Relaxed surfaces of BaSb2 (P21/m)

Miller indices refer to the conventional cell with roughly a = 11.7 Å, b = 4.4 Å, c = 12.6 Å, beta = 100.5°. A slab's termination, or an adsorbate's site, needn't be the most stable one. Unless it was free, the lattice is the bulk crystal's, which may come from another functional.

A (100) slab (10 Ba and 20 Sb atoms), relaxed in r2SCAN+rVV10:
30
Lattice="4.3858 0 0 0 12.6336 0 0 0 32.7589" pbc="T T F"
Sb 3.289 1.012 7.72
Sb 3.289 6.585 8.034
Ba 3.289 10.172 8.416
Ba 1.096 3.785 9.078
Sb 1.096 0.274 9.477
Sb 1.096 7.7 9.583
Sb 3.289 2.416 11.551
Sb 3.289 10.026 11.93
Ba 3.289 6.518 12.049
Sb 1.096 3.835 12.861
Ba 1.096 0.043 13.097
Sb 1.096 9.096 13.569
Ba 3.289 3.269 15.625
Sb 3.289 6.84 15.584
Sb 3.289 11.872 15.791
Sb 1.096 0.762 16.968
Ba 1.096 9.365 17.134
Sb 1.096 5.793 17.175
Sb 3.289 3.538 19.19
Ba 3.289 12.591 19.662
Sb 3.289 8.799 19.898
Ba 1.096 6.115 20.71
Sb 1.096 2.608 20.829
Sb 1.096 10.217 21.208
Sb 3.289 4.934 23.176
Sb 3.289 12.359 23.282
Ba 3.289 8.849 23.681
Ba 1.096 2.462 24.343
Sb 1.096 6.048 24.725
Sb 1.096 11.622 25.039

A (100) slab with Sb4 beyond the crystal's formula (10 Ba and 24 Sb atoms), relaxed in r2SCAN+rVV10:
34
Lattice="4.3858 0 0 0 12.6336 0 0 0 39.9436" pbc="T T F"
Sb 3.289 9.852 8.991
Sb 1.096 11.692 9.076
Sb 3.289 3.222 11.348
Sb 3.289 8.616 11.688
Ba 3.289 12.352 11.821
Ba 1.096 5.884 12.704
Sb 1.096 2.444 13.083
Sb 1.096 9.846 13.142
Sb 3.289 4.546 15.166
Sb 3.289 12.104 15.425
Ba 3.289 8.597 15.698
Sb 1.096 5.937 16.515
Ba 1.096 2.145 16.653
Sb 1.096 11.208 17.097
Sb 3.289 8.924 19.187
Ba 3.289 5.336 19.255
Sb 3.289 1.334 19.358
Sb 1.096 2.821 20.585
Ba 1.096 11.453 20.689
Sb 1.096 7.865 20.757
Sb 3.289 5.581 22.846
Ba 3.289 2.011 23.29
Sb 3.289 10.852 23.429
Ba 1.096 8.192 24.246
Sb 1.096 4.685 24.518
Sb 1.096 12.244 24.778
Sb 3.289 6.943 26.801
Sb 3.289 1.712 26.86
Ba 3.289 10.905 27.24
Ba 1.096 4.437 28.122
Sb 1.096 8.173 28.255
Sb 1.096 0.933 28.596
Sb 3.289 5.098 30.867
Sb 1.096 6.938 30.953

A (100) slab (6 Ba and 12 Sb atoms), relaxed in r2SCAN+rVV10:
18
Lattice="4.3858 0 0 0 12.6336 0 0 0 25.0456" pbc="T T F"
Sb 3.289 10.237 7.779
Sb 3.289 3.082 7.939
Ba 3.289 6.725 8.237
Ba 1.096 0.324 9.184
Sb 1.096 4.244 9.445
Sb 1.096 9.405 9.488
Sb 3.289 6.804 11.723
Sb 3.289 11.936 11.847
Ba 3.289 3.23 11.993
Ba 1.096 9.403 13.053
Sb 1.096 0.698 13.199
Sb 1.096 5.83 13.322
Sb 3.289 3.229 15.557
Sb 3.289 8.39 15.601
Ba 3.289 12.31 15.861
Ba 1.096 5.908 16.808
Sb 1.096 9.552 17.107
Sb 1.096 2.396 17.267

A (100) slab with Sb4 beyond the crystal's formula (18 Ba and 40 Sb atoms), relaxed in r2SCAN+rVV10:
58
Lattice="8.7716 0 0 0 12.6336 0 0 0 32.7589" pbc="T T F"
Sb 7.676 1.116 7.844
Sb 3.29 1.01 7.86
Sb 3.29 6.535 8.079
Sb 7.676 6.529 8.102
Ba 7.676 10.241 8.371
Ba 1.108 3.83 9.137
Ba 5.471 3.83 9.137
Sb 1.134 7.711 9.523
Sb 5.445 7.711 9.523
Sb 1.095 0.311 9.559
Sb 5.486 0.311 9.559
Sb 7.675 2.549 11.609
Sb 3.29 2.564 11.645
Sb 3.289 10.09 11.733
Sb 7.676 10.141 11.89
Ba 3.29 6.588 12.041
Ba 7.675 6.616 12.023
Sb 1.087 3.945 12.978
Sb 5.492 3.945 12.979
Ba 1.101 0.122 13.094
Ba 5.478 0.122 13.093
Sb 1.134 9.218 13.481
Sb 5.446 9.216 13.48
Sb 3.288 6.833 15.581
Sb 7.676 6.832 15.579
Ba 3.288 3.274 15.692
Ba 7.677 3.272 15.697
Sb 3.292 11.89 15.765
Sb 7.673 11.898 15.766
Sb 1.099 0.735 16.993
Sb 5.48 0.744 16.994
Ba 1.095 9.361 17.062
Ba 5.484 9.36 17.066
Sb 1.095 5.802 17.18
Sb 5.483 5.801 17.178
Sb 3.326 3.418 19.279
Sb 7.638 3.416 19.278
Ba 3.293 12.511 19.666
Ba 7.671 12.511 19.665
Sb 3.279 8.689 19.78
Sb 7.685 8.689 19.781
Ba 1.096 6.017 20.735
Ba 5.482 6.046 20.718
Sb 1.096 2.492 20.869
Sb 5.482 2.544 21.026
Sb 5.482 10.07 21.114
Sb 1.096 10.085 21.15
Sb 3.326 4.922 23.236
Sb 7.637 4.922 23.236
Sb 3.286 12.323 23.2
Sb 7.677 12.322 23.2
Ba 3.301 8.803 23.622
Ba 7.663 8.803 23.622
Ba 1.095 2.392 24.388
Sb 1.096 6.104 24.657
Sb 5.482 6.099 24.68
Sb 1.096 11.517 24.915
Sb 5.481 11.624 24.899

A (100) slab with Sb16 beyond the crystal's formula (20 Ba and 56 Sb atoms), relaxed in r2SCAN+rVV10:
76
Lattice="4.3858 0 0 0 25.2671 0 0 0 40.3519" pbc="T T F"
Sb 3.289 5.075 9.23
Sb 3.289 9.83 9.187
Sb 3.289 17.709 9.23
Sb 3.289 22.463 9.187
Sb 1.096 11.668 9.35
Sb 1.096 24.301 9.35
Sb 1.096 6.912 9.407
Sb 1.096 19.546 9.407
Sb 3.289 2.907 11.338
Sb 3.289 15.54 11.338
Sb 3.289 8.503 11.846
Sb 3.289 21.137 11.846
Ba 3.289 12.159 12.124
Ba 3.289 24.793 12.124
Ba 1.096 5.83 12.711
Ba 1.096 18.464 12.711
Sb 1.096 2.429 13.212
Sb 1.096 15.063 13.212
Sb 1.096 9.695 13.342
Sb 1.096 22.329 13.342
Sb 3.289 4.529 15.248
Sb 3.289 17.162 15.248
Sb 3.289 12.078 15.694
Sb 3.289 24.711 15.694
Ba 3.289 8.563 15.892
Ba 3.289 21.197 15.892
Sb 1.096 5.849 16.665
Sb 1.096 18.483 16.665
Ba 1.096 2.128 16.835
Ba 1.096 14.762 16.835
Sb 1.096 11.187 17.359
Sb 1.096 23.821 17.359
Ba 3.289 5.324 19.439
Sb 3.289 8.93 19.389
Ba 3.289 17.957 19.439
Sb 3.289 21.563 19.389
Sb 3.289 1.346 19.551
Sb 3.289 13.98 19.551
Sb 1.096 2.816 20.805
Sb 1.096 15.45 20.805
Ba 1.096 11.469 20.912
Ba 1.096 24.103 20.912
Sb 1.096 7.863 20.962
Sb 1.096 20.497 20.962
Sb 3.289 5.604 22.992
Sb 3.289 18.237 22.992
Ba 3.289 2.029 23.519
Ba 3.289 14.663 23.519
Sb 3.289 10.941 23.687
Sb 3.289 23.575 23.687
Ba 1.096 8.228 24.458
Ba 1.096 20.862 24.458
Sb 1.096 4.714 24.658
Sb 1.096 17.348 24.658
Sb 1.096 12.261 25.105
Sb 1.096 24.894 25.105
Sb 3.289 7.092 27.007
Sb 3.289 19.725 27.007
Sb 3.289 1.724 27.142
Sb 3.289 14.358 27.142
Ba 3.289 10.957 27.641
Ba 3.289 23.591 27.641
Ba 1.096 4.628 28.226
Ba 1.096 17.261 28.226
Sb 1.096 8.283 28.504
Sb 1.096 20.917 28.504
Sb 1.096 1.247 29.016
Sb 1.096 13.88 29.016
Sb 3.289 9.875 30.945
Sb 3.289 22.509 30.945
Sb 3.289 5.12 31.001
Sb 3.289 17.754 31.001
Sb 1.096 11.712 31.124
Sb 1.096 24.346 31.124
Sb 1.096 6.959 31.163
Sb 1.096 19.592 31.163

A (100) slab with Sb4 beyond the crystal's formula (22 Ba and 48 Sb atoms), relaxed in r2SCAN+rVV10:
70
Lattice="4.3858 0 0 0 25.2671 0 0 0 40.3519" pbc="T T F"
Sb 3.289 6.563 7.962
Sb 3.289 12.016 8.233
Ba 1.096 9.384 9.227
Sb 1.096 13.329 9.477
Sb 1.096 5.838 9.604
Sb 3.289 15.794 11.514
Sb 3.289 3.103 11.63
Sb 3.289 8.29 11.767
Sb 3.289 21.326 11.797
Ba 3.289 12.315 12.09
Ba 3.289 24.887 12.169
Ba 1.096 18.561 12.826
Ba 1.096 5.724 13.063
Sb 1.096 9.679 13.127
Sb 1.096 15.068 13.267
Sb 1.096 2.241 13.361
Sb 1.096 22.416 13.361
Sb 3.289 17.188 15.287
Sb 3.289 4.625 15.628
Sb 3.289 12.179 15.643
Sb 3.289 24.791 15.721
Ba 3.289 8.679 15.761
Ba 3.289 21.267 15.844
Sb 1.096 18.581 16.646
Ba 1.096 14.813 16.844
Sb 1.096 6.099 16.862
Ba 1.096 2.147 16.959
Sb 1.096 11.229 17.273
Sb 1.096 23.849 17.362
Sb 3.289 8.884 19.36
Ba 3.289 18.006 19.396
Sb 3.289 21.563 19.387
Ba 3.289 5.324 19.531
Sb 3.289 14.009 19.541
Sb 3.289 1.272 19.619
Sb 1.096 15.518 20.733
Sb 1.096 2.781 20.811
Ba 1.096 11.466 20.82
Sb 1.096 7.905 20.992
Sb 1.096 20.493 20.965
Ba 1.096 24.05 20.956
Sb 3.289 18.207 22.99
Sb 3.289 5.56 23.079
Ba 3.289 14.643 23.393
Ba 3.289 1.977 23.508
Sb 3.289 10.691 23.49
Sb 3.289 23.475 23.706
Ba 1.096 20.79 24.508
Ba 1.096 8.11 24.591
Sb 1.096 17.266 24.631
Sb 1.096 4.61 24.709
Sb 1.096 12.164 24.724
Sb 1.096 24.868 25.065
Sb 3.289 14.548 26.991
Sb 3.289 19.641 26.991
Sb 3.289 1.721 27.085
Sb 3.289 7.11 27.225
Ba 3.289 11.065 27.289
Ba 3.289 23.496 27.526
Ba 1.096 17.17 28.183
Ba 1.096 4.475 28.262
Sb 1.096 8.499 28.585
Sb 1.096 20.73 28.555
Sb 1.096 13.686 28.722
Sb 1.096 0.995 28.838
Sb 3.289 10.952 30.748
Sb 3.289 3.461 30.875
Ba 3.289 7.405 31.125
Sb 1.096 4.773 32.119
Sb 1.096 10.226 32.39

A (100) slab with Sb2 beyond the crystal's formula (20 Ba and 42 Sb atoms), relaxed in r2SCAN+rVV10:
62
Lattice="4.3858 0 0 0 25.2671 0 0 0 37.5052" pbc="T T F"
Sb 1.096 25.069 8.85
Sb 3.289 1.263 10.021
Sb 3.289 13.689 10.097
Sb 3.289 6.674 10.432
Sb 3.289 19.228 10.426
Ba 3.289 10.239 10.821
Ba 3.289 22.852 10.785
Ba 1.096 3.948 11.432
Ba 1.096 16.463 11.47
Sb 1.096 0.34 11.804
Sb 1.096 12.958 11.857
Sb 1.096 7.767 12.007
Sb 1.096 20.341 11.972
Sb 3.289 2.413 13.804
Sb 3.289 15.058 13.937
Sb 3.289 10.011 14.331
Sb 3.289 22.645 14.31
Ba 3.289 6.516 14.448
Ba 3.289 19.143 14.424
Sb 1.096 3.772 15.171
Sb 1.096 16.461 15.262
Ba 1.096 0.013 15.448
Ba 1.096 12.677 15.477
Sb 1.096 9.079 15.968
Sb 1.096 21.716 15.951
Ba 3.289 3.262 17.973
Sb 3.289 6.855 17.968
Ba 3.289 15.897 18.011
Sb 3.289 19.475 17.957
Sb 3.289 24.52 18.148
Sb 3.289 11.859 18.173
Sb 1.096 0.774 19.332
Sb 1.096 13.38 19.357
Sb 1.096 5.779 19.537
Ba 1.096 9.371 19.532
Sb 1.096 18.426 19.548
Ba 1.096 22.004 19.494
Sb 3.289 3.555 21.538
Sb 3.289 16.185 21.554
Ba 3.289 25.224 22.028
Ba 3.289 12.621 22.057
Sb 3.289 21.439 22.243
Sb 3.289 8.861 22.334
Ba 1.096 6.117 23.057
Ba 1.096 18.757 23.081
Sb 1.096 2.622 23.174
Sb 1.096 15.256 23.195
Sb 1.096 22.843 23.568
Sb 1.096 10.22 23.701
Sb 3.289 4.867 25.498
Sb 3.289 17.559 25.533
Sb 3.289 24.943 25.648
Sb 3.289 12.293 25.701
Ba 3.289 21.438 26.035
Ba 3.289 8.686 26.073
Ba 1.096 2.395 26.684
Ba 1.096 15.049 26.72
Sb 1.096 5.96 27.073
Sb 1.096 18.673 27.079
Sb 1.096 24.212 27.408
Sb 1.096 11.371 27.485
Sb 3.289 12.832 28.655

A (100) slab with Sb6 beyond the crystal's formula (18 Ba and 42 Sb atoms), relaxed in r2SCAN+rVV10:
60
Lattice="8.7716 0 0 0 12.6336 0 0 0 32.7589" pbc="T T F"
Sb 3.341 0.888 7.891
Sb 7.759 1.197 7.873
Sb 3.352 6.599 8.098
Sb 7.695 6.579 8.152
Ba 7.924 10.309 8.153
Sb 4.389 10.738 8.158
Ba 1.105 3.927 9.214
Ba 5.515 3.869 9.212
Sb 1.178 7.797 9.526
Sb 5.487 7.906 9.493
Sb 5.609 0.245 9.589
Sb 1.111 0.417 9.646
Sb 3.279 10.252 11.622
Sb 3.277 2.729 11.764
Sb 7.712 2.741 11.788
Sb 7.68 10.328 11.783
Ba 3.315 6.771 12.036
Ba 7.692 6.799 12.029
Ba 1.113 0.234 13.138
Sb 1.115 4.164 13.087
Sb 5.495 4.162 13.069
Ba 5.486 0.259 13.159
Sb 1.098 9.376 13.426
Sb 5.457 9.399 13.383
Sb 3.29 6.813 15.572
Sb 7.675 6.825 15.58
Ba 3.296 3.268 15.778
Ba 7.682 3.269 15.759
Sb 3.289 11.896 15.753
Sb 7.676 11.894 15.751
Sb 1.095 0.74 17.008
Sb 5.483 0.737 17.006
Ba 1.09 9.364 17
Ba 5.475 9.366 16.981
Sb 1.097 5.809 17.179
Sb 5.482 5.82 17.187
Sb 7.673 3.258 19.333
Sb 3.315 3.234 19.376
Ba 3.286 12.374 19.6
Ba 7.659 12.4 19.621
Sb 3.277 8.472 19.69
Sb 7.656 8.47 19.672
Ba 1.08 5.835 20.73
Ba 5.457 5.863 20.723
Sb 1.092 2.306 20.976
Sb 1.059 9.893 20.971
Sb 5.495 9.904 20.995
Sb 5.493 2.382 21.137
Sb 7.661 12.216 23.113
Sb 7.593 4.837 23.233
Sb 3.163 12.389 23.17
Sb 3.285 4.728 23.266
Ba 7.666 8.706 23.545
Ba 3.257 8.764 23.547
Sb 4.382 1.896 24.601
Ba 0.848 2.324 24.606
Sb 1.077 6.054 24.607
Sb 5.42 6.035 24.661
Sb 1.012 11.437 24.886
Sb 5.43 11.746 24.868

A (100) slab with Ba beyond the crystal's formula (20 Ba and 38 Sb atoms), relaxed in r2SCAN+rVV10:
58
Lattice="8.7716 0 0 0 12.6336 0 0 0 32.7589" pbc="T T F"
Sb 7.675 6.126 7.824
Sb 7.675 0.621 7.868
Sb 3.289 0.671 7.858
Ba 7.675 9.668 8.546
Ba 3.289 9.791 8.515
Ba 1.054 3.482 9.064
Ba 5.524 3.482 9.064
Sb 1.21 7.052 9.142
Sb 5.369 7.052 9.143
Sb 1.102 12.566 9.62
Sb 5.477 12.567 9.621
Sb 3.29 2.525 11.669
Sb 7.675 2.499 11.693
Ba 7.676 6.684 11.784
Ba 3.289 6.647 11.928
Sb 3.29 10.181 11.962
Sb 7.675 10.205 11.969
Sb 1.089 3.982 12.911
Sb 5.489 3.982 12.912
Ba 1.103 0.123 13.196
Ba 5.476 0.123 13.196
Sb 1.092 9.183 13.559
Sb 5.486 9.181 13.559
Sb 7.684 6.825 15.544
Ba 3.288 3.293 15.643
Ba 7.677 3.29 15.643
Sb 3.28 6.826 15.58
Sb 3.29 11.856 15.816
Sb 7.674 11.86 15.813
Sb 1.097 0.773 16.946
Sb 5.482 0.778 16.943
Ba 1.095 9.344 17.116
Ba 5.484 9.34 17.116
Sb 1.087 5.809 17.215
Sb 5.491 5.807 17.179
Sb 3.285 3.452 19.2
Sb 7.679 3.451 19.2
Ba 3.296 12.511 19.563
Ba 7.668 12.511 19.563
Sb 3.282 8.651 19.847
Sb 7.682 8.652 19.848
Sb 1.097 2.429 20.79
Sb 5.482 2.453 20.797
Ba 5.483 5.986 20.831
Ba 1.096 5.95 20.975
Sb 1.097 10.135 21.066
Sb 5.482 10.109 21.09
Sb 3.295 0.067 23.138
Sb 7.67 0.067 23.139
Sb 3.402 5.581 23.616
Sb 7.562 5.582 23.617
Ba 3.248 9.151 23.695
Ba 7.717 9.152 23.695
Ba 5.482 2.843 24.243
Ba 1.096 2.965 24.213
Sb 1.097 6.507 24.935
Sb 1.097 12.013 24.891
Sb 5.482 11.962 24.901

A (100) slab with Sb4 beyond the crystal's formula (10 Ba and 24 Sb atoms), relaxed in r2SCAN+rVV10:
34
Lattice="4.3858 0 0 0 12.6336 0 0 0 36.5078" pbc="T T F"
Sb 3.289 9.816 7.961
Sb 3.289 5.418 9.095
Ba 1.096 12.55 9.118
Sb 1.096 3.548 9.199
Sb 1.096 9.109 9.674
Sb 3.289 11.467 11.617
Sb 3.289 6.603 11.785
Ba 3.289 2.919 11.971
Sb 1.096 0.272 12.942
Ba 1.096 9.171 13.157
Sb 1.096 5.456 13.298
Sb 3.289 3.395 15.489
Ba 3.289 12.459 15.727
Sb 3.289 8.623 15.888
Ba 1.096 5.966 16.863
Sb 1.096 2.441 17.134
Sb 1.096 10.059 17.173
Sb 3.289 4.653 19.335
Sb 3.289 12.27 19.374
Ba 3.289 8.745 19.645
Sb 1.096 6.088 20.62
Ba 1.096 2.253 20.781
Sb 1.096 11.317 21.019
Sb 3.289 9.255 23.209
Ba 3.289 5.54 23.351
Sb 3.289 1.806 23.566
Ba 1.096 11.792 24.537
Sb 1.096 8.109 24.723
Sb 1.096 3.244 24.891
Sb 3.289 5.602 26.834
Sb 3.289 11.163 27.309
Ba 3.289 2.161 27.39
Sb 1.096 9.293 27.413
Sb 1.096 4.896 28.547

A (100) slab with Sb14 beyond the crystal's formula (20 Ba and 54 Sb atoms), relaxed in r2SCAN+rVV10:
74
Lattice="8.7716 0 0 0 12.6336 0 0 0 40.3519" pbc="T T F"
Sb 5.653 4.984 9.25
Sb 1.054 11.404 9.242
Sb 5.491 11.36 9.239
Sb 7.675 9.509 9.329
Sb 3.253 9.557 9.286
Sb 8.261 5.627 9.97
Sb 6.023 2.385 10.331
Sb 0.199 2.851 10.362
Sb 3.253 3.271 11.674
Ba 3.298 12.32 11.934
Sb 3.308 8.601 12.047
Ba 7.667 12.225 11.997
Sb 7.679 8.59 12.13
Ba 5.538 5.84 12.694
Ba 1.162 5.887 12.927
Sb 0.922 2.359 13.1
Sb 5.537 2.383 13.215
Sb 1.144 9.905 13.478
Sb 5.45 9.926 13.492
Sb 7.65 4.263 15.037
Sb 3.336 4.542 15.347
Sb 3.282 12.006 15.618
Sb 7.667 12.029 15.646
Ba 7.681 8.522 15.914
Ba 3.306 8.462 15.953
Sb 1.029 5.753 16.633
Sb 5.575 5.781 16.663
Ba 1.092 2.067 16.782
Ba 5.483 2.063 16.836
Sb 1.096 11.136 17.319
Sb 5.469 11.141 17.334
Ba 3.291 5.33 19.4
Sb 3.292 8.945 19.402
Sb 7.672 8.93 19.392
Sb 7.68 1.34 19.547
Ba 7.684 5.326 19.476
Sb 3.284 1.345 19.555
Sb 1.091 2.815 20.805
Sb 5.488 2.811 20.797
Ba 1.088 11.464 20.876
Sb 5.48 7.845 20.95
Sb 1.099 7.859 20.96
Ba 5.481 11.459 20.952
Sb 3.302 5.649 23.018
Sb 7.675 5.653 23.033
Ba 3.289 2.092 23.516
Ba 7.679 2.089 23.57
Sb 3.196 11.009 23.689
Sb 7.742 11.036 23.719
Ba 1.091 8.268 24.438
Ba 5.465 8.327 24.399
Sb 1.104 4.76 24.706
Sb 5.49 4.783 24.734
Sb 5.435 12.247 25.005
Sb 1.122 12.527 25.314
Sb 3.321 6.863 26.86
Sb 7.627 6.884 26.874
Sb 3.234 1.773 27.137
Sb 7.849 1.797 27.252
Ba 7.609 10.903 27.425
Ba 3.234 10.949 27.658
Sb 1.093 8.2 28.222
Sb 5.464 8.189 28.305
Ba 5.474 4.469 28.418
Ba 1.105 4.564 28.354
Sb 5.519 0.885 28.678
Sb 8.572 1.304 29.99
Sb 2.748 1.771 30.021
Sb 0.511 11.162 30.382
Sb 1.097 7.28 31.023
Sb 3.281 5.43 31.113
Sb 7.717 5.385 31.11
Sb 5.519 7.232 31.066
Sb 3.118 11.805 31.102
